Relaxed structures from a DFT study of an adlayer of acac on Al-terminated RuAl(100)

They can include metastable forms and reference structures, such as a clean host or a free molecule. Learned potentials proposed many of the starting structures, and made any amorphous part.

A slab (Al72C20H28O8Ru54), relaxed in rev-vdW-DF2 with the first 72 atoms held:
182
Lattice="12.6974 0 0 0 12.6974 0 0 0 30" pbc="T T F"
Al 0 0 6
Al 4.233 0 6
Al 8.465 0 6
Al 2.116 2.116 6
Al 6.349 2.116 6
Al 10.581 2.116 6
Al 0 4.233 6
Al 4.233 4.233 6
Al 8.465 4.233 6
Al 2.116 6.349 6
Al 6.349 6.349 6
Al 10.581 6.349 6
Al 0 8.465 6
Al 4.233 8.465 6
Al 8.465 8.465 6
Al 2.116 10.581 6
Al 6.349 10.581 6
Al 10.581 10.581 6
Ru 2.116 0 7.496
Ru 6.349 0 7.496
Ru 10.581 0 7.496
Ru 0 2.116 7.496
Ru 4.233 2.116 7.496
Ru 8.465 2.116 7.496
Ru 2.116 4.233 7.496
Ru 6.349 4.233 7.496
Ru 10.581 4.233 7.496
Ru 0 6.349 7.496
Ru 4.233 6.349 7.496
Ru 8.465 6.349 7.496
Ru 2.116 8.465 7.496
Ru 6.349 8.465 7.496
Ru 10.581 8.465 7.496
Ru 0 10.581 7.496
Ru 4.233 10.581 7.496
Ru 8.465 10.581 7.496
Al 0 0 8.993
Al 4.233 0 8.993
Al 8.465 0 8.993
Al 2.116 2.116 8.993
Al 6.349 2.116 8.993
Al 10.581 2.116 8.993
Al 0 4.233 8.993
Al 4.233 4.233 8.993
Al 8.465 4.233 8.993
Al 2.116 6.349 8.993
Al 6.349 6.349 8.993
Al 10.581 6.349 8.993
Al 0 8.465 8.993
Al 4.233 8.465 8.993
Al 8.465 8.465 8.993
Al 2.116 10.581 8.993
Al 6.349 10.581 8.993
Al 10.581 10.581 8.993
Ru 2.116 0 10.489
Ru 6.349 0 10.489
Ru 10.581 0 10.489
Ru 0 2.116 10.489
Ru 4.233 2.116 10.489
Ru 8.465 2.116 10.489
Ru 2.116 4.233 10.489
Ru 6.349 4.233 10.489
Ru 10.581 4.233 10.489
Ru 0 6.349 10.489
Ru 4.233 6.349 10.489
Ru 8.465 6.349 10.489
Ru 2.116 8.465 10.489
Ru 6.349 8.465 10.489
Ru 10.581 8.465 10.489
Ru 0 10.581 10.489
Ru 4.233 10.581 10.489
Ru 8.465 10.581 10.489
Al 8.476 0.011 11.978
Al 12.695 0.007 11.987
Al 2.109 2.084 11.957
Al 6.362 2.123 11.959
Al 10.585 2.114 11.976
Al 4.256 4.249 11.957
Al 8.469 4.226 11.994
Al 12.667 4.221 11.966
Al 6.346 6.341 11.977
Al 10.568 6.342 11.957
Al 2.132 6.368 11.972
Al 0.011 8.481 11.956
Al 4.227 8.465 11.964
Al 8.457 8.462 11.955
Al 2.106 10.577 11.993
Al 6.342 10.573 11.963
Al 10.587 10.594 11.966
Al 4.229 12.688 11.959
Ru 2.106 4.214 13.409
Ru 2.099 -0.001 13.543
Ru 0.039 2.131 13.539
Ru 4.219 2.14 13.463
Ru 8.468 2.115 13.547
Ru 0.018 6.333 13.464
Ru 4.228 6.335 13.535
Ru 8.447 6.33 13.541
Ru 6.346 8.436 13.52
Ru 2.111 8.454 13.546
Ru 10.581 8.493 13.476
Ru 4.205 10.579 13.54
Ru 8.479 10.601 13.52
Ru 12.687 10.608 13.547
Ru 6.371 12.692 13.518
Ru 10.589 12.677 13.541
Ru 6.351 4.249 13.551
Ru 10.59 4.238 13.555
Al 4.229 0.032 14.735
Al 6.326 2.125 14.744
Al 10.601 6.382 14.732
Al 8.479 8.467 14.74
Al 12.687 8.452 14.739
Al 6.349 10.564 14.749
Al 10.611 2.105 14.753
Al 4.178 4.24 14.839
Al 4.222 8.443 14.767
Al 0.004 0.024 14.948
Al 8.487 0.004 14.943
Al 2.142 2.132 14.923
Al 2.103 6.28 14.938
Al 10.58 10.582 14.936
Al 8.465 4.22 14.955
Al 0.048 4.252 14.954
Al 6.329 6.324 14.955
Al 2.074 10.582 14.953
O 2.465 2.349 16.689
O 0.534 4.555 16.651
O 10.44 10.527 16.747
O 0.076 0.076 16.78
O 8.499 4.275 16.802
C 1.679 5.397 16.835
O 6.389 6.311 16.799
O 2 10.595 16.787
O 8.42 12.629 16.762
H 5.017 2.083 17.245
C 3.252 3.333 17.155
C 2.922 4.679 17.191
H 0.492 7.089 17.507
H 3.694 5.317 17.64
H 11.068 4.643 17.701
C 8.955 5.029 17.747
C 7.131 6.783 17.746
H 6.503 8.814 17.655
H 4.45 10.629 17.804
C 2.411 11.235 17.834
C 0.702 0.394 17.854
C 4.492 2.836 17.863
C 1.334 6.472 17.868
C 8.815 0.023 17.98
H 0.271 2.476 17.962
C 10.557 10.893 17.969
H 5.191 3.647 18.114
H 2.187 7.144 18.06
C 8.345 6.224 18.174
H 8.133 2.024 18.279
H 12.517 10.112 18.27
C 10.218 4.564 18.409
C 6.601 8.018 18.418
C 1.817 12.385 18.356
C 3.606 10.63 18.517
C 0.161 1.577 18.598
C 9.814 11.927 18.567
H 10.131 3.496 18.664
C 8.088 1.054 18.801
H 11.782 1.422 18.778
H 4.191 2.32 18.792
H 1.024 6.011 18.826
H 5.585 7.822 18.797
H 11.214 9.046 18.814
H 3.396 9.575 18.756
C 11.542 10.099 18.782
H 7.02 0.782 18.86
H 8.839 6.738 19
H 7.239 8.374 19.236
H 2.259 0.087 19.268
H 10.464 5.139 19.31
H 3.898 11.164 19.429
H 0.676 1.75 19.551
H 10.015 12.113 19.622
H 8.49 1.154 19.817
H 11.655 10.475 19.806

A slab (Al72C20H28O8Ru54), relaxed in rev-vdW-DF2 with the first 72 atoms held:
182
Lattice="12.6974 0 0 0 12.6974 0 0 0 30" pbc="T T F"
Al 0 0 6
Al 4.233 0 6
Al 8.465 0 6
Al 2.116 2.116 6
Al 6.349 2.116 6
Al 10.581 2.116 6
Al 0 4.233 6
Al 4.233 4.233 6
Al 8.465 4.233 6
Al 2.116 6.349 6
Al 6.349 6.349 6
Al 10.581 6.349 6
Al 0 8.465 6
Al 4.233 8.465 6
Al 8.465 8.465 6
Al 2.116 10.581 6
Al 6.349 10.581 6
Al 10.581 10.581 6
Ru 2.116 0 7.496
Ru 6.349 0 7.496
Ru 10.581 0 7.496
Ru 0 2.116 7.496
Ru 4.233 2.116 7.496
Ru 8.465 2.116 7.496
Ru 2.116 4.233 7.496
Ru 6.349 4.233 7.496
Ru 10.581 4.233 7.496
Ru 0 6.349 7.496
Ru 4.233 6.349 7.496
Ru 8.465 6.349 7.496
Ru 2.116 8.465 7.496
Ru 6.349 8.465 7.496
Ru 10.581 8.465 7.496
Ru 0 10.581 7.496
Ru 4.233 10.581 7.496
Ru 8.465 10.581 7.496
Al 0 0 8.993
Al 4.233 0 8.993
Al 8.465 0 8.993
Al 2.116 2.116 8.993
Al 6.349 2.116 8.993
Al 10.581 2.116 8.993
Al 0 4.233 8.993
Al 4.233 4.233 8.993
Al 8.465 4.233 8.993
Al 2.116 6.349 8.993
Al 6.349 6.349 8.993
Al 10.581 6.349 8.993
Al 0 8.465 8.993
Al 4.233 8.465 8.993
Al 8.465 8.465 8.993
Al 2.116 10.581 8.993
Al 6.349 10.581 8.993
Al 10.581 10.581 8.993
Ru 2.116 0 10.489
Ru 6.349 0 10.489
Ru 10.581 0 10.489
Ru 0 2.116 10.489
Ru 4.233 2.116 10.489
Ru 8.465 2.116 10.489
Ru 2.116 4.233 10.489
Ru 6.349 4.233 10.489
Ru 10.581 4.233 10.489
Ru 0 6.349 10.489
Ru 4.233 6.349 10.489
Ru 8.465 6.349 10.489
Ru 2.116 8.465 10.489
Ru 6.349 8.465 10.489
Ru 10.581 8.465 10.489
Ru 0 10.581 10.489
Ru 4.233 10.581 10.489
Ru 8.465 10.581 10.489
Al 4.253 0.011 11.963
Al 8.467 0.008 11.99
Al 2.13 2.13 11.962
Al 6.349 2.12 11.973
Al 10.563 2.11 11.96
Al 0.001 4.247 11.956
Al 4.235 4.237 11.982
Al 8.452 4.222 11.982
Al 2.127 6.345 11.992
Al 6.343 6.338 11.972
Al 10.583 6.352 11.959
Al 0.01 8.475 11.963
Al 4.225 8.456 11.961
Al 8.468 8.466 11.953
Al 2.107 10.547 11.969
Al 6.352 10.583 11.96
Al 10.589 10.592 11.973
Al 12.672 12.684 11.961
Ru 0.018 2.103 13.438
Ru 2.105 12.672 13.416
Ru 4.202 2.127 13.521
Ru 2.131 4.217 13.543
Ru 10.555 4.237 13.521
Ru 6.341 4.254 13.549
Ru 8.454 6.33 13.527
Ru 0.018 6.351 13.523
Ru 6.354 8.44 13.493
Ru 2.119 8.462 13.543
Ru 10.591 8.499 13.496
Ru 4.21 10.603 13.503
Ru 8.487 10.602 13.528
Ru 6.348 12.692 13.538
Ru 8.463 2.112 13.553
Ru 4.24 6.324 13.553
Ru 0.01 10.621 13.555
Ru 10.592 12.679 13.552
Al 10.618 2.103 14.742
Al -0.001 4.202 14.735
Al 10.584 6.382 14.746
Al 4.24 8.468 14.741
Al 8.481 8.47 14.736
Al 6.343 10.559 14.737
Al 4.176 0.027 14.843
Al 6.319 2.124 14.754
Al 0.003 8.487 14.758
Al 0.038 0.046 14.944
Al 2.094 2.055 14.934
Al 2.13 6.329 14.939
Al 6.351 6.347 14.946
Al 4.221 4.216 14.954
Al 8.437 4.218 14.953
Al 2.109 10.594 14.956
Al 10.594 10.594 14.952
Al 8.472 12.693 14.951
O 0.501 0.371 16.631
O 2.37 10.817 16.741
C 1.654 1.191 16.832
O 4.182 4.214 16.782
O 8.517 4.274 16.8
O 2.101 6.26 16.762
O 6.514 6.399 16.782
O 10.561 10.647 16.778
O 8.402 12.598 16.777
C 2.876 0.449 17.213
C 3.174 11.793 17.204
H 4.938 10.551 17.277
H 0.486 2.904 17.476
H 11.056 4.292 17.501
H 6.739 8.956 17.483
C 7.337 6.915 17.641
H 3.648 1.076 17.675
C 9.079 5.083 17.652
C 8.963 0.208 17.896
C 1.308 2.272 17.858
C 4.397 4.733 17.935
C 2.645 6.549 17.892
H 0.272 10.931 17.935
C 4.397 11.272 17.917
C 10.878 11.264 17.861
C 8.562 6.335 18.019
H 2.193 8.635 17.996
H 8.181 2.179 18.085
H 2.164 2.929 18.077
H 6.368 3.967 18.161
H 5.09 12.072 18.216
C 10.336 4.57 18.293
C 6.889 8.198 18.276
C 10.138 12.335 18.398
C 3.709 5.84 18.465
C 2.047 7.726 18.609
C 12.088 10.748 18.576
C 8.238 1.258 18.691
H 0.959 7.58 18.7
H 5.902 8.049 18.746
H 11.992 9.659 18.713
H 0.955 1.812 18.802
H 10.122 3.643 18.849
C 5.445 4.039 18.759
H 9.138 6.889 18.762
H 4.081 10.719 18.819
H 7.201 0.927 18.864
H 5.11 3.01 18.971
H 10.801 5.298 18.97
H 7.6 8.587 19.015
H 10.496 0.032 19.349
H 4.022 6.163 19.458
H 12.245 11.234 19.547
H 2.48 7.885 19.605
H 8.715 1.474 19.655
H 5.653 4.551 19.707

A slab (Al72C25H35O10Ru54), relaxed in rev-vdW-DF2 with the first 72 atoms held:
196
Lattice="12.6974 0 0 0 12.6974 0 0 0 30" pbc="T T F"
Al 0 0 6
Al 4.233 0 6
Al 8.465 0 6
Al 2.116 2.116 6
Al 6.349 2.116 6
Al 10.581 2.116 6
Al 0 4.233 6
Al 4.233 4.233 6
Al 8.465 4.233 6
Al 2.116 6.349 6
Al 6.349 6.349 6
Al 10.581 6.349 6
Al 0 8.465 6
Al 4.233 8.465 6
Al 8.465 8.465 6
Al 2.116 10.581 6
Al 6.349 10.581 6
Al 10.581 10.581 6
Ru 2.116 0 7.496
Ru 6.349 0 7.496
Ru 10.581 0 7.496
Ru 0 2.116 7.496
Ru 4.233 2.116 7.496
Ru 8.465 2.116 7.496
Ru 2.116 4.233 7.496
Ru 6.349 4.233 7.496
Ru 10.581 4.233 7.496
Ru 0 6.349 7.496
Ru 4.233 6.349 7.496
Ru 8.465 6.349 7.496
Ru 2.116 8.465 7.496
Ru 6.349 8.465 7.496
Ru 10.581 8.465 7.496
Ru 0 10.581 7.496
Ru 4.233 10.581 7.496
Ru 8.465 10.581 7.496
Al 0 0 8.993
Al 4.233 0 8.993
Al 8.465 0 8.993
Al 2.116 2.116 8.993
Al 6.349 2.116 8.993
Al 10.581 2.116 8.993
Al 0 4.233 8.993
Al 4.233 4.233 8.993
Al 8.465 4.233 8.993
Al 2.116 6.349 8.993
Al 6.349 6.349 8.993
Al 10.581 6.349 8.993
Al 0 8.465 8.993
Al 4.233 8.465 8.993
Al 8.465 8.465 8.993
Al 2.116 10.581 8.993
Al 6.349 10.581 8.993
Al 10.581 10.581 8.993
Ru 2.116 0 10.489
Ru 6.349 0 10.489
Ru 10.581 0 10.489
Ru 0 2.116 10.489
Ru 4.233 2.116 10.489
Ru 8.465 2.116 10.489
Ru 2.116 4.233 10.489
Ru 6.349 4.233 10.489
Ru 10.581 4.233 10.489
Ru 0 6.349 10.489
Ru 4.233 6.349 10.489
Ru 8.465 6.349 10.489
Ru 2.116 8.465 10.489
Ru 6.349 8.465 10.489
Ru 10.581 8.465 10.489
Ru 0 10.581 10.489
Ru 4.233 10.581 10.489
Ru 8.465 10.581 10.489
Al 6.35 6.348 11.949
Al 4.231 8.465 11.949
Al 4.234 0.008 11.965
Al 12.694 0.001 11.976
Al 2.116 2.121 11.976
Al 6.349 2.108 11.965
Al 10.582 2.113 11.976
Al 0.005 4.233 11.976
Al 4.226 4.226 11.966
Al 8.468 4.229 11.966
Al 2.109 6.343 11.966
Al 10.589 6.35 11.966
Al 8.472 8.472 11.967
Al 12.689 8.464 11.967
Al 2.112 10.583 11.965
Al 6.356 10.588 11.967
Al 10.576 10.581 11.977
Al 8.466 12.692 11.978
Ru 2.094 0.024 13.524
Ru 0.005 2.121 13.509
Ru 4.21 2.142 13.529
Ru 8.486 2.091 13.528
Ru 2.116 4.233 13.535
Ru 6.33 4.232 13.516
Ru 10.607 4.213 13.525
Ru 0.027 6.325 13.533
Ru 4.211 6.327 13.493
Ru 8.465 6.367 13.516
Ru 2.116 8.445 13.518
Ru 6.368 8.484 13.492
Ru 10.554 8.488 13.534
Ru 4.25 10.58 13.514
Ru 8.466 10.582 13.538
Ru 12.673 10.603 13.528
Ru 6.374 12.672 13.533
Ru 10.577 12.69 13.515
Al 4.231 0.017 14.741
Al 6.349 2.099 14.745
Al 8.471 4.227 14.741
Al 10.599 6.347 14.745
Al 6.323 6.371 14.724
Al 4.255 8.44 14.725
Al 12.679 8.466 14.745
Al 2.111 10.587 14.742
Al 12.673 0.028 14.926
Al 2.091 2.135 14.937
Al 10.607 2.093 14.913
Al 0.021 4.206 14.949
Al 4.213 4.243 14.931
Al 2.13 6.327 14.932
Al 8.448 8.486 14.928
Al 6.367 10.569 14.925
Al 10.563 10.604 14.947
Al 8.493 12.676 14.951
O 12.694 0.021 16.724
O 2.081 2.13 16.743
O 10.642 2.09 16.702
O 6.279 10.513 16.748
O 0.008 4.235 16.764
O 4.299 4.293 16.751
O 2.205 6.394 16.752
O 8.359 8.409 16.752
O 10.584 10.569 16.766
O 8.494 12.681 16.771
C 4.605 4.903 17.846
H 8.197 5.984 17.795
C 2.822 6.7 17.843
C 7.686 8.05 17.794
C 5.91 9.853 17.793
H 3.857 10.418 17.791
H 6.652 4.309 17.912
H 2.305 8.765 17.907
C 12.474 0.109 17.985
C 10.715 1.908 17.969
C 2.194 2.526 17.96
C 0.427 4.327 17.975
C 10.113 10.412 17.951
C 8.343 12.213 17.959
H 6.364 0.278 18.143
H 10.817 8.411 18.107
H 4.192 1.838 18.175
H 12.382 6.31 18.196
C 6.537 8.695 18.279
H 8.76 2.633 18.407
C 3.944 6.03 18.356
H 0.483 10.843 18.419
C 8.219 6.836 18.5
C 4.707 10.411 18.499
C 9.083 11.168 18.527
C 11.564 0.985 18.596
C 1.434 3.541 18.555
H 10.024 3.838 18.57
C 5.777 4.32 18.587
C 2.256 7.885 18.574
C 10.751 9.304 18.748
H 1.67 12.104 18.699
C 7.263 0.179 18.773
C 3.255 1.815 18.755
C 9.79 2.781 18.771
H 5.578 3.27 18.847
C 12.447 5.39 18.799
H 9.277 6.987 18.764
H 1.19 7.722 18.789
H 4.883 11.461 18.774
C 0.602 11.863 18.818
H 2.994 0.752 18.876
H 11.413 5.094 19.035
H 11.782 9.574 19.026
H 7.568 1.197 19.059
H 6.098 8.264 19.18
H 4.33 6.415 19.301
H 7.653 6.58 19.403
H 4.431 9.841 19.395
H 6.025 4.875 19.5
H 2.784 8.105 19.511
H 8.814 10.899 19.549
H 1.661 3.755 19.6
H 11.505 0.938 19.684
H 3.415 2.255 19.748
H 0.274 5.594 19.742
H 10.195 9.07 19.665
H 7.022 12.317 19.687
H 9.836 2.591 19.851
H 0.343 11.883 19.885

A slab (Al72C25H35O10Ru54), relaxed in rev-vdW-DF2 with the first 72 atoms held:
196
Lattice="12.6974 0 0 0 12.6974 0 0 0 30" pbc="T T F"
Al 0 0 6
Al 4.233 0 6
Al 8.465 0 6
Al 2.116 2.116 6
Al 6.349 2.116 6
Al 10.581 2.116 6
Al 0 4.233 6
Al 4.233 4.233 6
Al 8.465 4.233 6
Al 2.116 6.349 6
Al 6.349 6.349 6
Al 10.581 6.349 6
Al 0 8.465 6
Al 4.233 8.465 6
Al 8.465 8.465 6
Al 2.116 10.581 6
Al 6.349 10.581 6
Al 10.581 10.581 6
Ru 2.116 0 7.496
Ru 6.349 0 7.496
Ru 10.581 0 7.496
Ru 0 2.116 7.496
Ru 4.233 2.116 7.496
Ru 8.465 2.116 7.496
Ru 2.116 4.233 7.496
Ru 6.349 4.233 7.496
Ru 10.581 4.233 7.496
Ru 0 6.349 7.496
Ru 4.233 6.349 7.496
Ru 8.465 6.349 7.496
Ru 2.116 8.465 7.496
Ru 6.349 8.465 7.496
Ru 10.581 8.465 7.496
Ru 0 10.581 7.496
Ru 4.233 10.581 7.496
Ru 8.465 10.581 7.496
Al 0 0 8.993
Al 4.233 0 8.993
Al 8.465 0 8.993
Al 2.116 2.116 8.993
Al 6.349 2.116 8.993
Al 10.581 2.116 8.993
Al 0 4.233 8.993
Al 4.233 4.233 8.993
Al 8.465 4.233 8.993
Al 2.116 6.349 8.993
Al 6.349 6.349 8.993
Al 10.581 6.349 8.993
Al 0 8.465 8.993
Al 4.233 8.465 8.993
Al 8.465 8.465 8.993
Al 2.116 10.581 8.993
Al 6.349 10.581 8.993
Al 10.581 10.581 8.993
Ru 2.116 0 10.489
Ru 6.349 0 10.489
Ru 10.581 0 10.489
Ru 0 2.116 10.489
Ru 4.233 2.116 10.489
Ru 8.465 2.116 10.489
Ru 2.116 4.233 10.489
Ru 6.349 4.233 10.489
Ru 10.581 4.233 10.489
Ru 0 6.349 10.489
Ru 4.233 6.349 10.489
Ru 8.465 6.349 10.489
Ru 2.116 8.465 10.489
Ru 6.349 8.465 10.489
Ru 10.581 8.465 10.489
Ru 0 10.581 10.489
Ru 4.233 10.581 10.489
Ru 8.465 10.581 10.489
Al 4.236 0.015 11.962
Al 8.471 0.009 11.984
Al 2.123 2.122 11.976
Al 6.349 2.117 11.965
Al 10.582 2.107 11.964
Al 0.019 4.232 11.982
Al 4.224 4.241 11.976
Al 8.457 4.212 11.979
Al 2.105 6.347 12.002
Al 6.325 6.334 11.952
Al 10.616 6.354 11.966
Al 4.22 8.457 11.954
Al 8.474 8.503 11.952
Al 12.695 8.455 11.978
Al 2.104 10.578 11.977
Al 6.351 10.59 11.955
Al 10.586 10.569 11.983
Al 12.691 12.694 11.973
Ru 8.479 6.376 13.393
Ru 6.375 0.003 13.53
Ru 0.03 2.109 13.508
Ru 8.466 2.127 13.541
Ru 4.215 2.162 13.525
Ru 6.335 4.251 13.523
Ru 10.594 4.252 13.483
Ru 4.234 6.329 13.536
Ru 6.366 8.443 13.463
Ru 10.551 8.44 13.534
Ru 2.113 8.474 13.535
Ru 4.212 10.587 13.5
Ru 8.481 10.591 13.53
Ru 12.691 10.596 13.535
Ru 2.098 12.696 13.516
Ru 10.584 12.669 13.527
Ru 2.124 4.229 13.552
Ru 12.674 6.304 13.573
Al 4.228 0.024 14.731
Al 10.603 2.126 14.728
Al 4.253 8.455 14.733
Al 6.349 10.553 14.729
Al 6.339 2.141 14.761
Al 6.407 6.345 14.837
Al 12.674 8.456 14.751
Al 8.504 0.005 14.947
Al 12.689 0.006 14.922
Al 2.117 2.112 14.933
Al 8.468 4.303 14.897
Al 2.106 6.347 14.916
Al 8.456 8.466 14.895
Al 2.096 10.6 14.943
Al 10.578 10.555 14.937
Al 0.008 4.184 14.967
Al 4.226 4.271 14.997
Al 10.521 6.315 14.988
O 2.317 1.958 16.72
O 9.962 5.995 16.667
O 2.068 6.418 16.709
O 8.178 8.3 16.674
O 0.079 12.585 16.724
O 0.084 3.93 16.77
O 4.278 4.4 16.834
C 8.764 5.21 16.773
O 10.488 10.486 16.771
O 2.299 10.646 16.76
O 8.575 12.679 16.781
C 7.551 6.008 17.102
C 7.346 7.378 17.154
H 5.669 8.73 17.252
H 9.794 3.457 17.549
H 6.749 5.423 17.558
H 6.115 12.655 17.747
C 8.94 4.101 17.815
C 9.866 10.18 17.849
C 8.147 12.027 17.815
H 8.043 3.459 17.857
C 6.159 7.96 17.879
C 2.219 2.167 17.985
C 0.286 3.804 18.031
C 2.269 6.414 17.975
H 10.355 8.114 17.996
C 2.059 10.768 18.017
C 0.016 12.256 17.957
C 4.175 4.743 18.071
H 10.717 0.286 18.168
H 5.416 7.208 18.174
H 1.356 8.312 18.344
C 8.739 10.88 18.34
H 4.216 1.537 18.406
H 11.473 5.29 18.413
H 5.719 3.31 18.535
C 6.939 12.625 18.483
C 1.285 3 18.608
C 3.27 5.674 18.615
H 0.299 6.936 18.613
C 10.429 9.025 18.62
H 3.447 9.216 18.583
C 0.942 11.399 18.587
H 2.971 0.321 18.734
C 11.638 0.229 18.766
H 7.154 0.973 18.76
C 3.205 1.392 18.816
H 9.119 4.512 18.829
C 1.331 7.292 18.757
H 6.52 8.483 18.783
H 11.497 9.215 18.817
H 4.038 10.864 18.807
C 3.145 10.222 18.912
H 11.959 1.263 18.979
C 5.15 4.102 19.037
C 12.041 4.526 18.96
H 8.293 10.48 19.251
H 11.314 3.808 19.375
H 5.863 4.85 19.422
H 6.617 12.068 19.372
H 9.903 8.853 19.568
H 1.341 3.04 19.697
H 3.328 5.793 19.699
H 0.848 11.315 19.671
H 11.442 12.414 19.717
H 12.583 4.961 19.812
H 1.56 7.322 19.83
H 3.189 1.675 19.876
H 4.626 3.682 19.907
H 2.853 10.197 19.969

A slab (Al72C25H35O10Ru54), relaxed in rev-vdW-DF2 with the first 72 atoms held:
196
Lattice="12.6974 0 0 0 12.6974 0 0 0 30" pbc="T T F"
Al 0 0 6
Al 4.233 0 6
Al 8.465 0 6
Al 2.116 2.116 6
Al 6.349 2.116 6
Al 10.581 2.116 6
Al 0 4.233 6
Al 4.233 4.233 6
Al 8.465 4.233 6
Al 2.116 6.349 6
Al 6.349 6.349 6
Al 10.581 6.349 6
Al 0 8.465 6
Al 4.233 8.465 6
Al 8.465 8.465 6
Al 2.116 10.581 6
Al 6.349 10.581 6
Al 10.581 10.581 6
Ru 2.116 0 7.496
Ru 6.349 0 7.496
Ru 10.581 0 7.496
Ru 0 2.116 7.496
Ru 4.233 2.116 7.496
Ru 8.465 2.116 7.496
Ru 2.116 4.233 7.496
Ru 6.349 4.233 7.496
Ru 10.581 4.233 7.496
Ru 0 6.349 7.496
Ru 4.233 6.349 7.496
Ru 8.465 6.349 7.496
Ru 2.116 8.465 7.496
Ru 6.349 8.465 7.496
Ru 10.581 8.465 7.496
Ru 0 10.581 7.496
Ru 4.233 10.581 7.496
Ru 8.465 10.581 7.496
Al 0 0 8.993
Al 4.233 0 8.993
Al 8.465 0 8.993
Al 2.116 2.116 8.993
Al 6.349 2.116 8.993
Al 10.581 2.116 8.993
Al 0 4.233 8.993
Al 4.233 4.233 8.993
Al 8.465 4.233 8.993
Al 2.116 6.349 8.993
Al 6.349 6.349 8.993
Al 10.581 6.349 8.993
Al 0 8.465 8.993
Al 4.233 8.465 8.993
Al 8.465 8.465 8.993
Al 2.116 10.581 8.993
Al 6.349 10.581 8.993
Al 10.581 10.581 8.993
Ru 2.116 0 10.489
Ru 6.349 0 10.489
Ru 10.581 0 10.489
Ru 0 2.116 10.489
Ru 4.233 2.116 10.489
Ru 8.465 2.116 10.489
Ru 2.116 4.233 10.489
Ru 6.349 4.233 10.489
Ru 10.581 4.233 10.489
Ru 0 6.349 10.489
Ru 4.233 6.349 10.489
Ru 8.465 6.349 10.489
Ru 2.116 8.465 10.489
Ru 6.349 8.465 10.489
Ru 10.581 8.465 10.489
Ru 0 10.581 10.489
Ru 4.233 10.581 10.489
Ru 8.465 10.581 10.489
Al 8.465 8.466 11.949
Al 4.233 0.008 11.963
Al 8.468 0.002 11.97
Al 2.12 2.121 11.973
Al 6.34 2.12 11.962
Al 10.586 2.112 11.957
Al 0 4.23 11.983
Al 4.229 4.24 11.981
Al 8.457 4.229 11.974
Al 2.124 6.35 11.991
Al 6.344 6.341 11.969
Al 10.589 6.349 11.96
Al 0.012 8.462 11.963
Al 4.224 8.456 11.958
Al 2.108 10.581 11.982
Al 6.35 10.582 11.958
Al 10.585 10.583 11.963
Al 0 12.693 11.97
Ru 2.094 0.008 13.53
Ru 0.028 2.101 13.502
Ru 4.202 2.148 13.521
Ru 8.463 2.114 13.505
Ru 2.115 4.234 13.546
Ru 10.566 4.234 13.517
Ru 6.346 4.253 13.533
Ru 0.023 6.322 13.541
Ru 4.242 6.33 13.546
Ru 8.456 6.325 13.519
Ru 6.351 8.443 13.491
Ru 2.12 8.47 13.541
Ru 10.587 8.491 13.486
Ru 4.215 10.583 13.511
Ru 8.482 10.603 13.529
Ru 12.692 10.602 13.534
Ru 6.374 12.693 13.53
Ru 10.586 12.667 13.512
Al 4.227 0.022 14.735
Al 6.334 2.133 14.74
Al 10.599 2.098 14.719
Al 10.581 6.368 14.745
Al -0.001 8.466 14.746
Al 8.475 8.467 14.718
Al 6.346 10.555 14.745
Al 4.241 8.454 14.754
Al 8.504 0.026 14.928
Al 12.684 0.006 14.934
Al 4.221 4.246 14.945
Al 8.45 4.21 14.935
Al 12.685 4.193 14.912
Al 2.136 6.339 14.948
Al 6.361 6.348 14.928
Al 2.094 10.605 14.93
Al 10.585 10.585 14.941
Al 2.099 2.127 14.954
O 12.584 4.013 16.711
O 6.64 6.248 16.737
O 2.183 10.728 16.742
O 12.623 12.653 16.741
O 2.1 2.094 16.777
O 8.461 3.989 16.764
O 4.255 4.276 16.778
O 2.093 6.363 16.78
O 10.588 10.444 16.764
O 8.653 12.657 16.751
H 7.256 8.758 17.523
C 7.383 6.629 17.724
H 6.173 12.482 17.681
C 8.249 12.046 17.817
C 0.271 4.208 17.925
C 8.673 4.489 17.931
C 4.452 4.814 17.923
C 2.666 6.613 17.909
C 10.057 10.283 17.922
C 2.106 2.48 18.001
C 2.139 11.054 17.983
C 0.033 12.45 17.999
H 12.384 6.236 18.083
H 1.744 8.535 18.067
H 6.141 3.531 18.201
C 8.344 5.803 18.322
C 7.076 7.982 18.293
H 10.609 8.248 18.258
H 10.737 0.422 18.39
H 4.061 1.706 18.385
C 3.769 5.936 18.434
H 3.837 9.804 18.439
C 8.926 10.972 18.407
C 6.984 12.578 18.428
H 10.125 3.007 18.497
H 6.002 8.038 18.538
H 4.133 11.544 18.534
H 7.086 0.96 18.629
C 1.279 3.474 18.558
H 11.151 5.105 18.617
C 12.231 5.299 18.645
C 1.063 11.704 18.607
C 2.024 7.702 18.728
C 5.471 4.149 18.812
C 10.71 9.224 18.768
H 11.789 9.436 18.845
C 3.393 10.756 18.764
C 11.73 0.478 18.858
H 12.017 1.543 18.907
C 3.083 1.76 18.889
C 9.25 3.52 18.927
H 2.73 0.728 19.033
H 8.498 2.738 19.129
H 1.095 7.332 19.185
H 7.677 8.218 19.18
H 8.753 6.145 19.275
H 6.696 12.055 19.35
H 6.059 4.891 19.367
H 4.092 6.262 19.425
H 8.547 10.641 19.375
H 2.678 8.059 19.533
H 4.971 3.505 19.551
H 1.459 3.711 19.608
H 12.556 5.428 19.687
H 1.104 11.758 19.697
H 10.278 9.153 19.775
H 11.684 0.081 19.881
H 3.188 2.233 19.874
H 9.52 3.994 19.88
H 3.228 10.75 19.85
